Relaxed structures: P3221 SiO2(10-10) on F-43m BeSe(110)

3 cells of SiO2(10-10) on 4 of BeSe(110), with [0001] along [001]; the film is strained by −0.3% and −4.2% in the plane and +1.5% along its normal. The learned potential PET-MAD placed the film on the substrate, for up to three pairs of terminations. DFT then relaxed up to 6 Å on each side of the interface, with the rest of the substrate held and the rest of the film rigid, and the same atoms of each slab alone.

The interface (40 Be, 90 O, 40 Se and 45 Si atoms), relaxed in r2SCAN+rVV10:
215
Lattice="0 5.1555 0 -14.582 0 0 0 0 51.84" pbc="T T F"
Se -14.58 1.208 6.675
Se -10.934 1.208 6.675
Se -7.289 1.208 6.675
Se -3.643 1.208 6.675
Be -12.757 2.209 7.223
Be -9.112 2.209 7.223
Be -5.466 2.209 7.223
Be -1.821 2.209 7.223
Be -14.579 0.011 8.553
Be -10.934 0.011 8.553
Be -7.288 0.011 8.553
Be -3.643 0.011 8.553
Se -12.758 3.871 8.615
Se -9.112 3.871 8.615
Se -5.467 3.871 8.615
Se -1.821 3.871 8.615
Se -10.936 1.28 10.422
Se -7.29 1.28 10.422
Se -3.645 1.28 10.422
Se 0.001 1.28 10.422
Be -12.758 2.573 10.444
Be -9.112 2.573 10.444
Be -5.467 2.573 10.444
Be -1.821 2.573 10.444
Be -10.937 0 12.243
Be -7.291 0 12.243
Be -3.646 0 12.243
Be 0 0 12.243
Se -12.759 3.867 12.243
Se -9.114 3.867 12.243
Se -5.468 3.867 12.243
Se -1.823 3.867 12.243
Se -10.937 1.289 14.066
Se -7.291 1.289 14.066
Se -3.646 1.289 14.066
Se 0 1.289 14.066
Be -12.759 2.578 14.066
Be -9.114 2.578 14.066
Be -5.468 2.578 14.066
Be -1.823 2.578 14.066
Be -10.937 0 15.889
Be -7.291 0 15.889
Be -3.646 0 15.889
Be 0 0 15.889
Se -12.759 3.867 15.889
Se -9.114 3.867 15.889
Se -5.468 3.867 15.889
Se -1.823 3.867 15.889
Se -10.937 1.289 17.712
Se -7.291 1.289 17.712
Se -3.646 1.289 17.712
Se 0 1.289 17.712
Be -12.759 2.578 17.712
Be -9.114 2.578 17.712
Be -5.468 2.578 17.712
Be -1.823 2.578 17.712
Be -10.961 0.014 19.522
Se -9.127 3.882 19.481
Se -5.461 3.866 19.504
Be -7.314 5.133 19.478
Be -3.619 5.13 19.534
Be -14.569 0.02 19.57
Se -1.811 3.846 19.577
Se -12.772 3.872 19.577
Be -5.445 2.475 21.217
Se -10.941 1.331 21.277
Se -7.315 1.309 21.268
Be -9.18 2.658 21.33
Se -3.639 1.221 21.389
Se -14.55 1.289 21.417
Be -1.813 2.558 21.429
Be -12.708 2.627 21.473
Be -7.421 4.855 22.659
Se -5.619 3.718 23.038
Se -9.135 3.879 23.137
Be -10.781 0.272 23.232
Se -1.94 3.858 23.305
Be -4.061 0.188 23.378
Be -0.127 0.208 23.413
Se -12.588 3.899 23.406
O -10.769 1.323 24.313
O -4.591 1.113 24.432
O -0.316 1.263 24.447
Si -5.551 2.28 24.913
Si -1.119 2.499 25.021
Si -11.384 2.592 25.026
O -6.927 1.776 25.628
O -10.303 3.517 25.822
O -0.231 3.606 25.768
O -4.906 3.386 25.855
O -2.244 2.013 26.085
O -12.382 2.083 26.209
O -8.104 4.8 26.626
O -12.803 4.764 26.91
O -3.095 4.829 26.883
Si -7.131 0.882 27.001
Si -9.616 4.346 27.015
Si -14.318 4.285 27.127
Si -4.588 4.292 27.131
O -5.642 0.337 27.342
O -10.43 0.56 27.307
Si -11.996 0.945 27.289
Si -2.163 0.922 27.28
O -0.652 0.411 27.491
O -7.696 1.661 28.306
O -14.364 3.237 28.345
O -4.652 3.345 28.421
O -9.563 3.463 28.375
O -2.71 1.532 28.655
O -12.404 1.46 28.752
Si -8.505 2.673 29.31
Si -13.303 2.63 29.391
Si -3.585 2.655 29.396
O -2.552 3.754 29.949
O -7.422 3.697 29.954
O -12.296 3.755 29.951
O -14.159 2.002 30.577
O -9.298 2.002 30.577
O -4.437 2.002 30.577
O -10.223 4.8 31.144
O -5.362 4.8 31.144
O -0.501 4.8 31.144
Si -11.72 4.261 31.363
Si -6.86 4.261 31.363
Si -1.999 4.261 31.363
Si -14.149 0.838 31.694
Si -9.288 0.838 31.694
Si -4.427 0.838 31.694
O -12.652 0.3 31.914
O -7.791 0.3 31.914
O -2.93 0.3 31.914
O -11.73 3.095 32.477
O -6.869 3.095 32.477
O -2.009 3.095 32.477
O -9.842 1.382 33.102
O -4.982 1.382 33.102
O -0.121 1.382 33.102
Si -10.798 2.55 33.67
Si -5.938 2.55 33.67
Si -1.077 2.55 33.67
O -9.848 3.723 34.239
O -4.987 3.723 34.239
O -0.127 3.723 34.239
O -11.728 2.002 34.862
O -6.868 2.002 34.862
O -2.007 2.002 34.862
O -12.653 4.8 35.429
O -7.792 4.8 35.429
O -2.932 4.8 35.429
Si -14.15 4.261 35.648
Si -9.29 4.261 35.648
Si -4.429 4.261 35.648
Si -11.718 0.838 35.979
Si -6.858 0.838 35.979
Si -1.997 0.838 35.979
O -10.221 0.3 36.199
O -5.361 0.3 36.199
O -0.5 0.3 36.199
O -14.16 3.095 36.763
O -9.3 3.095 36.763
O -4.439 3.095 36.763
O -12.273 1.382 37.387
O -7.412 1.382 37.387
O -2.551 1.382 37.387
Si -13.229 2.55 37.955
Si -8.368 2.55 37.955
Si -3.507 2.55 37.955
O -12.278 3.723 38.524
O -7.417 3.723 38.524
O -2.557 3.723 38.524
O -14.159 2.002 39.148
O -9.298 2.002 39.148
O -4.437 2.002 39.148
O -10.223 4.8 39.714
O -5.362 4.8 39.714
O -0.501 4.8 39.714
Si -11.72 4.261 39.933
Si -6.86 4.261 39.933
Si -1.999 4.261 39.933
Si -14.14 0.865 40.273
Si -9.28 0.865 40.273
Si -4.419 0.865 40.273
O -12.657 0.283 40.507
O -7.796 0.283 40.507
O -2.936 0.283 40.507
O -11.821 3.008 40.976
O -6.96 3.008 40.976
O -2.1 3.008 40.976
O -14.579 1.592 41.643
O -9.719 1.592 41.643
O -4.858 1.592 41.643
Si -10.996 2.392 42.228
Si -6.135 2.392 42.228
Si -1.275 2.392 42.228
O -10.672 3.806 43.07
O -5.811 3.806 43.07
O -0.951 3.806 43.07
O -11.73 1.307 43.155
O -6.87 1.307 43.155
O -2.009 1.307 43.155
Si -11.647 5.051 43.924
Si -6.786 5.051 43.924
Si -1.926 5.051 43.924
O -13.13 4.522 44.04
O -8.269 4.522 44.04
O -3.409 4.522 44.04
Si -14.434 3.733 44.608
Si -9.573 3.733 44.608
Si -4.713 3.733 44.608
O -14.308 2.272 45.01
O -9.447 2.272 45.01
O -4.586 2.272 45.01
O -10.65 4.858 45.173
O -5.79 4.858 45.173
O -0.929 4.858 45.173

The strained slab of P3221 SiO2(10-10) alone (90 O and 45 Si atoms), relaxed in r2SCAN+rVV10:
135
Lattice="0 5.1555 0 -14.582 0 0 0 0 34.56" pbc="T T F"
O -1.078 1.798 6.617
O -10.912 1.929 6.56
O -5.567 1.395 6.868
Si -10.871 2.542 7.931
Si -1.095 2.5 7.945
Si -5.797 2.34 8.018
O -9.846 3.639 8.506
O -4.921 3.595 8.495
O -0.101 3.637 8.499
O -11.787 2.102 9.198
O -6.904 2.105 9.189
O -2.048 2.117 9.207
O -12.682 4.821 9.668
O -7.836 4.824 9.666
O -2.957 4.835 9.668
Si -14.171 4.254 9.897
Si -9.318 4.252 9.901
Si -4.439 4.252 9.886
Si -11.764 0.862 10.234
Si -6.908 0.856 10.225
Si -2.034 0.869 10.235
O -10.254 0.324 10.38
O -5.395 0.312 10.352
O -0.523 0.327 10.374
O -14.176 3.136 11.062
O -9.318 3.131 11.063
O -4.447 3.139 11.06
O -12.309 1.361 11.665
O -7.443 1.363 11.657
O -2.581 1.363 11.667
Si -13.237 2.555 12.236
Si -8.374 2.553 12.234
Si -3.513 2.556 12.236
O -12.268 3.713 12.803
O -7.407 3.712 12.803
O -2.546 3.715 12.804
O -14.158 1.998 13.43
O -9.297 1.998 13.43
O -4.436 1.998 13.43
O -10.222 4.795 13.996
O -5.361 4.795 13.996
O -0.501 4.795 13.996
Si -11.719 4.256 14.215
Si -6.859 4.256 14.215
Si -1.998 4.256 14.215
Si -14.148 0.833 14.546
Si -9.287 0.833 14.546
Si -4.427 0.833 14.546
O -12.651 0.295 14.766
O -7.79 0.295 14.766
O -2.929 0.295 14.766
O -11.729 3.09 15.329
O -6.868 3.09 15.329
O -2.008 3.09 15.329
O -9.842 1.377 15.954
O -4.981 1.377 15.954
O -0.12 1.377 15.954
Si -10.798 2.545 16.522
Si -5.937 2.545 16.522
Si -1.076 2.545 16.522
O -9.847 3.718 17.091
O -4.986 3.718 17.091
O -0.126 3.718 17.091
O -11.728 1.998 17.715
O -6.867 1.998 17.715
O -2.006 1.998 17.715
O -12.652 4.795 18.281
O -7.792 4.795 18.281
O -2.931 4.795 18.281
Si -14.15 4.256 18.5
Si -9.289 4.256 18.5
Si -4.428 4.256 18.5
Si -11.718 0.833 18.831
Si -6.857 0.833 18.831
Si -1.996 0.833 18.831
O -10.22 0.295 19.051
O -5.36 0.295 19.051
O -0.499 0.295 19.051
O -14.159 3.09 19.615
O -9.299 3.09 19.615
O -4.438 3.09 19.615
O -12.272 1.377 20.239
O -7.411 1.377 20.239
O -2.55 1.377 20.239
Si -13.228 2.545 20.808
Si -8.367 2.545 20.808
Si -3.507 2.545 20.808
O -12.277 3.718 21.377
O -7.417 3.718 21.377
O -2.556 3.718 21.377
O -14.158 1.998 22
O -9.297 1.998 22
O -4.436 1.998 22
O -10.222 4.795 22.567
O -5.361 4.795 22.567
O -0.501 4.795 22.567
Si -11.719 4.256 22.786
Si -6.859 4.256 22.786
Si -1.998 4.256 22.786
Si -14.139 0.86 23.125
Si -9.279 0.86 23.125
Si -4.418 0.86 23.125
O -12.656 0.278 23.359
O -7.796 0.278 23.359
O -2.935 0.278 23.359
O -11.82 3.003 23.829
O -6.96 3.003 23.829
O -2.099 3.003 23.829
O -14.579 1.587 24.495
O -9.718 1.587 24.495
O -4.857 1.587 24.495
Si -10.995 2.387 25.08
Si -6.135 2.387 25.08
Si -1.274 2.387 25.08
O -10.671 3.801 25.922
O -5.811 3.801 25.922
O -0.95 3.801 25.922
O -11.729 1.302 26.007
O -6.869 1.302 26.007
O -2.008 1.302 26.007
Si -11.646 5.046 26.776
Si -6.786 5.046 26.776
Si -1.925 5.046 26.776
O -13.129 4.517 26.892
O -8.268 4.517 26.892
O -3.408 4.517 26.892
Si -14.433 3.728 27.46
Si -9.573 3.728 27.46
Si -4.712 3.728 27.46
O -14.307 2.267 27.863
O -9.446 2.267 27.863
O -4.585 2.267 27.863
O -10.649 4.853 28.025
O -5.789 4.853 28.025
O -0.928 4.853 28.025

The interface (40 Be, 90 O, 40 Se and 45 Si atoms), relaxed in r2SCAN+rVV10:
215
Lattice="0 5.1555 0 -14.582 0 0 0 0 53.76" pbc="T T F"
Se -14.58 1.208 7.095
Se -10.934 1.208 7.095
Se -7.289 1.208 7.095
Se -3.643 1.208 7.095
Be -12.757 2.209 7.643
Be -9.112 2.209 7.643
Be -5.466 2.209 7.643
Be -1.821 2.209 7.643
Be -14.579 0.011 8.973
Be -10.934 0.011 8.973
Be -7.288 0.011 8.973
Be -3.643 0.011 8.973
Se -12.758 3.871 9.035
Se -9.112 3.871 9.035
Se -5.467 3.871 9.035
Se -1.821 3.871 9.035
Se -10.936 1.28 10.842
Se -7.29 1.28 10.842
Se -3.645 1.28 10.842
Se 0.001 1.28 10.842
Be -12.758 2.573 10.864
Be -9.112 2.573 10.864
Be -5.467 2.573 10.864
Be -1.821 2.573 10.864
Be -10.937 0 12.664
Be -7.291 0 12.664
Be -3.646 0 12.664
Be 0 0 12.664
Se -12.759 3.867 12.664
Se -9.114 3.867 12.664
Se -5.468 3.867 12.664
Se -1.823 3.867 12.664
Se -10.937 1.289 14.486
Se -7.291 1.289 14.486
Se -3.646 1.289 14.486
Se 0 1.289 14.486
Be -12.759 2.578 14.486
Be -9.114 2.578 14.486
Be -5.468 2.578 14.486
Be -1.823 2.578 14.486
Be -10.937 0 16.309
Be -7.291 0 16.309
Be -3.646 0 16.309
Be 0 0 16.309
Se -12.759 3.867 16.309
Se -9.114 3.867 16.309
Se -5.468 3.867 16.309
Se -1.823 3.867 16.309
Se -10.937 1.289 18.132
Se -7.291 1.289 18.132
Se -3.646 1.289 18.132
Se 0 1.289 18.132
Be -12.759 2.578 18.132
Be -9.114 2.578 18.132
Be -5.468 2.578 18.132
Be -1.823 2.578 18.132
Se -12.762 3.907 19.816
Be -10.912 5.149 19.92
Be -0.02 5.127 19.878
Be -7.295 0.032 20.025
Be -3.654 0.008 19.999
Se -9.094 3.872 19.983
Se -5.471 3.854 20.049
Se -1.842 3.854 19.997
Be -12.722 2.583 21.537
Se -14.564 1.31 21.639
Se -10.958 1.323 21.657
Be -1.781 2.521 21.814
Be -9.192 2.581 21.823
Se -7.338 1.308 21.909
Se -3.6 1.267 21.876
Be -5.465 2.51 21.903
Be -14.437 4.852 22.996
Se -12.727 3.776 23.257
Be -11.313 0.19 23.542
Se -9.432 4.027 23.607
Se -5.472 3.967 23.699
Be -7.487 0.017 23.83
Be -3.494 0.056 23.808
Se -1.559 3.826 23.776
O -11.709 0.772 24.855
O -3.344 0.751 25.083
O -7.476 0.532 25.199
O -13.639 2.448 25.552
Si -0.438 3.153 25.853
Si -9.826 3.528 25.866
Si -5.137 3.461 25.924
Si -12.295 1.655 26.015
O -3.568 3.14 26.006
O -8.451 2.771 26.092
Si -2.935 1.674 26.291
Si -7.433 1.566 26.38
O -1.36 1.993 26.447
O -11.145 2.757 26.355
O -5.95 2.202 26.46
O -0.285 4.441 26.809
O -9.803 4.858 26.785
O -5.359 4.665 26.965
O -12.809 0.887 27.366
O -3.386 1.093 27.719
O -7.829 1.02 27.85
Si -13.911 5.043 28.011
Si -8.999 5.112 28.169
Si -4.353 5.051 28.18
O -13.091 3.821 28.676
O -8.26 3.793 28.708
O -3.401 3.856 28.701
O -0.268 0.52 29.18
O -10.058 0.449 29.279
O -5.289 0.369 29.386
O -11.012 2.783 29.886
O -6.135 2.791 29.879
O -1.297 2.785 29.887
Si -12.514 3.315 30.092
Si -7.643 3.303 30.106
Si -2.8 3.317 30.094
Si -10.079 1.583 30.425
Si -5.218 1.583 30.425
Si -0.357 1.583 30.425
O -13.442 2.121 30.645
O -8.581 2.121 30.645
O -3.721 2.121 30.645
O -12.52 4.481 31.209
O -7.66 4.481 31.209
O -2.799 4.481 31.209
O -10.633 1.039 31.833
O -5.772 1.039 31.833
O -0.911 1.039 31.833
Si -11.589 5.026 32.401
Si -6.728 5.026 32.401
Si -1.867 5.026 32.401
O -10.638 3.853 32.971
O -5.777 3.853 32.971
O -0.917 3.853 32.971
O -12.519 0.418 33.594
O -7.658 0.418 33.594
O -2.797 0.418 33.594
O -13.444 2.776 34.161
O -8.583 2.776 34.161
O -3.722 2.776 34.161
Si -10.08 3.315 34.38
Si -5.22 3.315 34.38
Si -0.359 3.315 34.38
Si -12.509 1.583 34.711
Si -7.648 1.583 34.711
Si -2.788 1.583 34.711
O -11.012 2.121 34.931
O -6.151 2.121 34.931
O -1.29 2.121 34.931
O -10.09 4.481 35.494
O -5.229 4.481 35.494
O -0.369 4.481 35.494
O -13.063 1.039 36.118
O -8.202 1.039 36.118
O -3.342 1.039 36.118
Si -14.019 5.026 36.687
Si -9.159 5.026 36.687
Si -4.298 5.026 36.687
O -13.069 3.853 37.256
O -8.208 3.853 37.256
O -3.347 3.853 37.256
O -10.088 0.418 37.879
O -5.228 0.418 37.879
O -0.367 0.418 37.879
O -11.013 2.776 38.446
O -6.152 2.776 38.446
O -1.292 2.776 38.446
Si -12.511 3.315 38.665
Si -7.65 3.315 38.665
Si -2.789 3.315 38.665
Si -10.079 1.583 38.996
Si -5.218 1.583 38.996
Si -0.357 1.583 38.996
O -13.442 2.121 39.216
O -8.581 2.121 39.216
O -3.721 2.121 39.216
O -12.52 4.481 39.779
O -7.66 4.481 39.779
O -2.799 4.481 39.779
O -10.624 1.035 40.407
O -5.764 1.035 40.407
O -0.903 1.035 40.407
Si -11.596 5.036 40.97
Si -6.735 5.036 40.97
Si -1.875 5.036 40.97
O -10.67 3.845 41.555
O -5.809 3.845 41.555
O -0.948 3.845 41.555
O -12.533 0.458 42.148
O -7.673 0.458 42.148
O -2.812 0.458 42.148
O -13.475 2.801 42.841
O -8.614 2.801 42.841
O -3.753 2.801 42.841
Si -10.124 3.341 42.98
Si -5.264 3.341 42.98
Si -0.403 3.341 42.98
Si -12.53 1.577 43.306
Si -7.669 1.577 43.306
Si -2.808 1.577 43.306
O -11.047 2.15 43.558
O -6.186 2.15 43.558
O -1.326 2.15 43.558
O -10.149 4.573 44.035
O -5.289 4.573 44.035
O -0.428 4.573 44.035
O -13.043 0.958 44.709
O -8.182 0.958 44.709
O -3.321 0.958 44.709
Si -14.079 5.027 45.279
Si -9.218 5.027 45.279
Si -4.358 5.027 45.279
O -14.123 4.443 46.664
O -9.262 4.443 46.664
O -4.402 4.443 46.664

The strained slab of P3221 SiO2(10-10) alone (90 O and 45 Si atoms), relaxed in r2SCAN+rVV10:
135
Lattice="0 5.1555 0 -14.582 0 0 0 0 35.84" pbc="T T F"
O -7.992 0.734 6.999
O -13.993 1.777 7.367
O -4.531 5.005 7.533
O -9.614 2.915 7.562
O -4.352 2.499 7.655
O -12.031 4.76 7.791
Si -8.223 1.953 7.893
O -6.945 3.089 7.89
O -2.005 1.353 8.129
Si -5.448 3.656 8.073
Si -12.738 1.007 8.169
Si -3.738 1.128 8.184
Si -10.861 3.552 8.324
Si -0.561 1.918 8.54
O -11.832 2.228 8.684
O -14.075 0.653 9.361
O -0.509 3.319 9.443
O -8.566 1.325 9.533
O -10.315 4.34 9.586
O -5.416 3.939 9.672
O -3.866 0.979 9.791
Si -9.161 0.048 10.332
Si -14.45 4.531 10.437
Si -4.477 4.853 10.562
O -13.101 3.892 11.008
O -3.22 3.934 11.018
O -8.118 4.113 10.989
O -0.514 0.331 11.608
O -10.091 0.481 11.611
O -5.27 0.282 11.814
O -11.021 2.807 12.205
O -6.181 2.753 12.164
O -1.272 2.795 12.18
Si -12.501 3.335 12.416
Si -2.792 3.324 12.426
Si -7.677 3.368 12.355
Si -10.088 1.593 12.739
Si -5.227 1.593 12.739
Si -0.367 1.593 12.739
O -13.452 2.131 12.959
O -8.591 2.131 12.959
O -3.73 2.131 12.959
O -12.53 4.492 13.522
O -7.669 4.492 13.522
O -2.809 4.492 13.522
O -10.642 1.049 14.147
O -5.782 1.049 14.147
O -0.921 1.049 14.147
Si -11.598 5.036 14.715
Si -6.738 5.036 14.715
Si -1.877 5.036 14.715
O -10.648 3.863 15.284
O -5.787 3.863 15.284
O -0.926 3.863 15.284
O -12.528 0.428 15.907
O -7.668 0.428 15.907
O -2.807 0.428 15.907
O -13.453 2.786 16.474
O -8.592 2.786 16.474
O -3.732 2.786 16.474
Si -10.09 3.325 16.693
Si -5.229 3.325 16.693
Si -0.369 3.325 16.693
Si -12.518 1.593 17.024
Si -7.658 1.593 17.024
Si -2.797 1.593 17.024
O -11.021 2.131 17.244
O -6.161 2.131 17.244
O -1.3 2.131 17.244
O -10.1 4.492 17.807
O -5.239 4.492 17.807
O -0.378 4.492 17.807
O -13.073 1.049 18.432
O -8.212 1.049 18.432
O -3.351 1.049 18.432
Si -14.029 5.036 19
Si -9.168 5.036 19
Si -4.307 5.036 19
O -13.078 3.863 19.569
O -8.217 3.863 19.569
O -3.357 3.863 19.569
O -10.098 0.428 20.193
O -5.237 0.428 20.193
O -0.377 0.428 20.193
O -11.023 2.786 20.759
O -6.162 2.786 20.759
O -1.301 2.786 20.759
Si -12.52 3.325 20.978
Si -7.66 3.325 20.978
Si -2.799 3.325 20.978
Si -10.088 1.593 21.309
Si -5.227 1.593 21.309
Si -0.367 1.593 21.309
O -13.452 2.131 21.529
O -8.591 2.131 21.529
O -3.73 2.131 21.529
O -12.53 4.492 22.093
O -7.669 4.492 22.093
O -2.809 4.492 22.093
O -10.634 1.046 22.72
O -5.773 1.046 22.72
O -0.913 1.046 22.72
Si -11.606 5.046 23.283
Si -6.745 5.046 23.283
Si -1.884 5.046 23.283
O -10.679 3.855 23.869
O -5.819 3.855 23.869
O -0.958 3.855 23.869
O -12.543 0.468 24.461
O -7.682 0.468 24.461
O -2.822 0.468 24.461
O -13.484 2.811 25.154
O -8.624 2.811 25.154
O -3.763 2.811 25.154
Si -10.134 3.352 25.294
Si -5.273 3.352 25.294
Si -0.412 3.352 25.294
Si -12.539 1.587 25.619
Si -7.679 1.587 25.619
Si -2.818 1.587 25.619
O -11.057 2.16 25.871
O -6.196 2.16 25.871
O -1.335 2.16 25.871
O -10.159 4.583 26.348
O -5.298 4.583 26.348
O -0.438 4.583 26.348
O -13.052 0.968 27.022
O -8.192 0.968 27.022
O -3.331 0.968 27.022
Si -14.089 5.037 27.593
Si -9.228 5.037 27.593
Si -4.367 5.037 27.593
O -14.133 4.454 28.977
O -9.272 4.454 28.977
O -4.411 4.454 28.977
